Relaxed structures: Pnnm FeSe2(010) on Pnma Ca2Si(100)

5 cells of FeSe2(010) on 2 of Ca2Si(100), with [100] along [010]; the film is strained by +0.8% and +0.8% in the plane and −0.1% along its normal. The learned potential PET-MAD placed the film on the substrate, for up to three pairs of terminations. DFT then relaxed up to 6 Å on each side of the interface, with the rest of the substrate held and the rest of the film rigid, and the same atoms of each slab alone.

The interface (48 Ca, 40 Fe, 80 Se and 24 Si atoms), relaxed in r2SCAN+rVV10:
192
Lattice="4.809 0 0 0 17.9964 0 0 0 60.48" pbc="T T F"
Ca 1.2 7.293 7.897
Ca 1.2 16.292 7.897
Ca 1.195 3.648 8.37
Ca 1.195 12.646 8.37
Si 3.605 5.552 9.013
Si 3.605 14.55 9.013
Si 1.201 0.95 9.428
Si 1.201 9.948 9.428
Ca 3.607 8.471 10.066
Ca 3.607 17.469 10.066
Ca 3.609 2.896 10.952
Ca 3.609 11.894 10.952
Ca 1.206 6.114 11.314
Ca 1.206 15.112 11.314
Ca 1.202 0.677 12.392
Ca 1.202 9.675 12.392
Si 1.202 3.563 13.099
Si 3.607 8.062 13.052
Si 1.202 12.561 13.099
Si 3.607 17.06 13.052
Ca 3.607 5.175 13.801
Ca 3.607 14.174 13.801
Ca 3.607 1.607 14.828
Ca 3.607 10.605 14.828
Ca 1.202 7.391 15.118
Ca 1.202 16.39 15.118
Ca 1.202 3.823 16.145
Ca 1.202 12.821 16.145
Si 3.607 5.436 16.847
Si 3.607 14.434 16.847
Si 1.202 0.936 16.894
Si 1.202 9.935 16.894
Ca 3.607 8.322 17.596
Ca 3.607 17.32 17.596
Ca 3.607 2.892 18.622
Ca 3.607 11.89 18.622
Ca 1.202 6.106 18.913
Ca 1.202 15.104 18.913
Ca 1.202 0.676 19.94
Ca 1.202 9.675 19.94
Si 3.607 8.062 20.642
Si 3.607 17.06 20.642
Si 1.202 3.563 20.689
Si 1.202 12.561 20.689
Ca 3.607 5.175 21.391
Ca 3.607 14.174 21.391
Ca 3.607 1.607 22.417
Ca 3.607 10.605 22.417
Ca 1.202 7.391 22.708
Ca 1.202 16.39 22.708
Ca 1.202 3.823 23.735
Ca 1.202 12.821 23.735
Si 3.607 5.436 24.437
Si 1.2 9.974 24.387
Si 3.607 14.434 24.437
Si 1.212 0.931 24.493
Ca 3.624 17.238 24.802
Ca 3.619 8.44 25.381
Ca 3.611 11.713 25.826
Ca 3.597 2.374 26.274
Si 1.208 10.571 26.849
Ca 1.202 4.815 26.938
Si 3.637 15.17 26.869
Si 3.611 6.144 26.972
Ca 1.249 17.101 27.258
Ca 1.237 13.609 27.418
Si 1.195 1.982 28.14
Ca 1.294 7.889 28.206
Ca 3.817 10.882 29.526
Ca 3.548 4.285 29.715
Ca 3.714 0.489 29.847
Se 1.178 5.719 30.046
Se 1.455 12.795 30.111
Ca 3.552 14.745 30.071
Se 1.371 16.588 30.074
Se 1.694 2.225 30.545
Se 1.887 9.226 30.679
Fe 0.933 0.287 31.845
Fe 0.867 4.052 31.837
Fe 0.776 7.451 31.804
Fe 0.887 11.095 31.833
Fe 0.939 14.711 31.808
Se 4.324 12.917 32.428
Se 4.323 16.505 32.446
Se 4.37 2.126 32.466
Se 4.169 5.701 32.455
Se 4.385 9.312 32.497
Se 1.945 0.333 33.828
Se 1.898 3.892 33.828
Se 1.874 7.5 33.804
Se 1.926 11.096 33.826
Se 1.926 14.701 33.808
Fe 3.259 2.112 34.583
Fe 3.228 5.704 34.599
Fe 3.254 9.303 34.554
Fe 3.255 12.91 34.578
Fe 3.26 16.498 34.584
Se 4.64 0.305 35.336
Se 4.623 3.915 35.342
Se 4.618 7.494 35.333
Se 4.634 11.11 35.332
Se 4.636 14.704 35.336
Se 2.218 2.103 36.7
Se 2.218 5.703 36.7
Se 2.218 9.302 36.7
Se 2.218 12.901 36.7
Se 2.218 16.5 36.7
Fe 0.839 0.308 37.447
Fe 0.839 3.907 37.447
Fe 0.839 7.506 37.447
Fe 0.839 11.106 37.447
Fe 0.839 14.705 37.447
Se 4.267 2.116 38.195
Se 4.267 5.715 38.195
Se 4.267 9.314 38.195
Se 4.267 12.914 38.195
Se 4.267 16.513 38.195
Se 1.861 0.314 39.569
Se 1.861 3.914 39.569
Se 1.861 7.513 39.569
Se 1.861 11.112 39.569
Se 1.861 14.712 39.569
Fe 3.242 2.108 40.317
Fe 3.242 5.707 40.317
Fe 3.242 9.306 40.317
Fe 3.242 12.906 40.317
Fe 3.242 16.505 40.317
Se 4.62 0.304 41.064
Se 4.62 3.903 41.064
Se 4.62 7.503 41.064
Se 4.62 11.102 41.064
Se 4.62 14.701 41.064
Se 2.218 2.103 42.439
Se 2.218 5.703 42.439
Se 2.218 9.302 42.439
Se 2.218 12.901 42.439
Se 2.218 16.5 42.439
Fe 0.839 0.308 43.187
Fe 0.839 3.907 43.187
Fe 0.839 7.506 43.187
Fe 0.839 11.106 43.187
Fe 0.839 14.705 43.187
Se 4.267 2.116 43.934
Se 4.267 5.715 43.934
Se 4.267 9.314 43.934
Se 4.267 12.914 43.934
Se 4.267 16.513 43.934
Se 1.861 0.314 45.309
Se 1.861 3.914 45.309
Se 1.861 7.513 45.309
Se 1.861 11.112 45.309
Se 1.861 14.712 45.309
Fe 3.242 2.108 46.056
Fe 3.242 5.707 46.056
Fe 3.242 9.306 46.056
Fe 3.242 12.906 46.056
Fe 3.242 16.505 46.056
Se 4.62 0.304 46.804
Se 4.62 3.903 46.804
Se 4.62 7.503 46.804
Se 4.62 11.102 46.804
Se 4.62 14.701 46.804
Se 2.213 2.105 48.172
Se 2.213 5.705 48.172
Se 2.213 9.304 48.172
Se 2.213 12.903 48.172
Se 2.213 16.503 48.172
Fe 0.834 0.305 48.918
Fe 0.834 3.904 48.918
Fe 0.834 7.503 48.918
Fe 0.834 11.102 48.918
Fe 0.834 14.702 48.918
Se 4.283 2.107 49.664
Se 4.283 5.706 49.664
Se 4.283 9.305 49.664
Se 4.283 12.904 49.664
Se 4.283 16.504 49.664
Se 1.867 0.305 51.099
Se 1.867 3.904 51.099
Se 1.867 7.503 51.099
Se 1.867 11.103 51.099
Se 1.867 14.702 51.099
Fe 3.339 2.104 51.673
Fe 3.339 5.703 51.673
Fe 3.339 9.302 51.673
Fe 3.339 12.902 51.673
Fe 3.339 16.501 51.673
Se 4.601 0.306 52.552
Se 4.601 3.905 52.552
Se 4.601 7.504 52.552
Se 4.601 11.104 52.552
Se 4.601 14.703 52.552

The strained slab of Pnnm FeSe2(010) alone (40 Fe and 80 Se atoms), relaxed in r2SCAN+rVV10:
120
Lattice="4.809 0 0 0 17.9964 0 0 0 35.84" pbc="T T F"
Se 2.204 2.076 7.124
Se 2.204 5.676 7.124
Se 2.204 9.275 7.124
Se 2.205 12.874 7.124
Se 2.205 16.474 7.124
Fe 0.946 0.277 7.986
Fe 0.947 3.876 7.987
Fe 0.946 7.476 7.987
Fe 0.947 11.075 7.987
Fe 0.947 14.674 7.986
Se 4.31 2.077 8.585
Se 4.31 5.676 8.585
Se 4.31 9.276 8.585
Se 4.311 12.875 8.585
Se 4.31 16.474 8.585
Se 1.911 0.277 10.013
Se 1.911 3.876 10.014
Se 1.911 7.476 10.013
Se 1.911 11.075 10.014
Se 1.911 14.674 10.013
Fe 3.27 2.077 10.744
Fe 3.269 5.676 10.744
Fe 3.269 9.275 10.744
Fe 3.27 12.875 10.744
Fe 3.269 16.474 10.744
Se 4.647 0.277 11.497
Se 4.647 3.877 11.497
Se 4.647 7.476 11.497
Se 4.647 11.076 11.497
Se 4.647 14.675 11.497
Se 2.248 2.075 12.867
Se 2.248 5.675 12.867
Se 2.248 9.274 12.867
Se 2.248 12.873 12.867
Se 2.248 16.473 12.867
Fe 0.869 0.28 13.615
Fe 0.869 3.879 13.615
Fe 0.869 7.478 13.615
Fe 0.869 11.078 13.615
Fe 0.869 14.677 13.615
Se 4.297 2.088 14.362
Se 4.297 5.687 14.362
Se 4.297 9.286 14.362
Se 4.297 12.886 14.362
Se 4.297 16.485 14.362
Se 1.891 0.286 15.737
Se 1.891 3.886 15.737
Se 1.891 7.485 15.737
Se 1.891 11.084 15.737
Se 1.891 14.684 15.737
Fe 3.272 2.08 16.485
Fe 3.272 5.679 16.485
Fe 3.272 9.278 16.485
Fe 3.272 12.878 16.485
Fe 3.272 16.477 16.485
Se 4.65 0.276 17.232
Se 4.65 3.875 17.232
Se 4.65 7.475 17.232
Se 4.65 11.074 17.232
Se 4.65 14.673 17.232
Se 2.248 2.075 18.607
Se 2.248 5.675 18.607
Se 2.248 9.274 18.607
Se 2.248 12.873 18.607
Se 2.248 16.473 18.607
Fe 0.869 0.28 19.354
Fe 0.869 3.879 19.354
Fe 0.869 7.478 19.354
Fe 0.869 11.078 19.354
Fe 0.869 14.677 19.354
Se 4.297 2.088 20.102
Se 4.297 5.687 20.102
Se 4.297 9.286 20.102
Se 4.297 12.886 20.102
Se 4.297 16.485 20.102
Se 1.891 0.286 21.476
Se 1.891 3.886 21.476
Se 1.891 7.485 21.476
Se 1.891 11.084 21.476
Se 1.891 14.684 21.476
Fe 3.272 2.08 22.224
Fe 3.272 5.679 22.224
Fe 3.272 9.278 22.224
Fe 3.272 12.878 22.224
Fe 3.272 16.477 22.224
Se 4.65 0.276 22.971
Se 4.65 3.875 22.971
Se 4.65 7.475 22.971
Se 4.65 11.074 22.971
Se 4.65 14.673 22.971
Se 2.243 2.077 24.34
Se 2.243 5.677 24.34
Se 2.243 9.276 24.34
Se 2.243 12.875 24.34
Se 2.243 16.474 24.34
Fe 0.864 0.277 25.085
Fe 0.864 3.876 25.085
Fe 0.864 7.475 25.085
Fe 0.864 11.075 25.085
Fe 0.864 14.674 25.085
Se 4.313 2.079 25.832
Se 4.313 5.678 25.832
Se 4.313 9.277 25.832
Se 4.313 12.876 25.832
Se 4.313 16.476 25.832
Se 1.897 0.277 27.267
Se 1.897 3.876 27.267
Se 1.897 7.476 27.267
Se 1.897 11.075 27.267
Se 1.897 14.674 27.267
Fe 3.369 2.076 27.84
Fe 3.369 5.675 27.84
Fe 3.369 9.274 27.84
Fe 3.369 12.874 27.84
Fe 3.369 16.473 27.84
Se 4.63 0.278 28.72
Se 4.63 3.877 28.72
Se 4.63 7.476 28.72
Se 4.63 11.076 28.72
Se 4.63 14.675 28.72
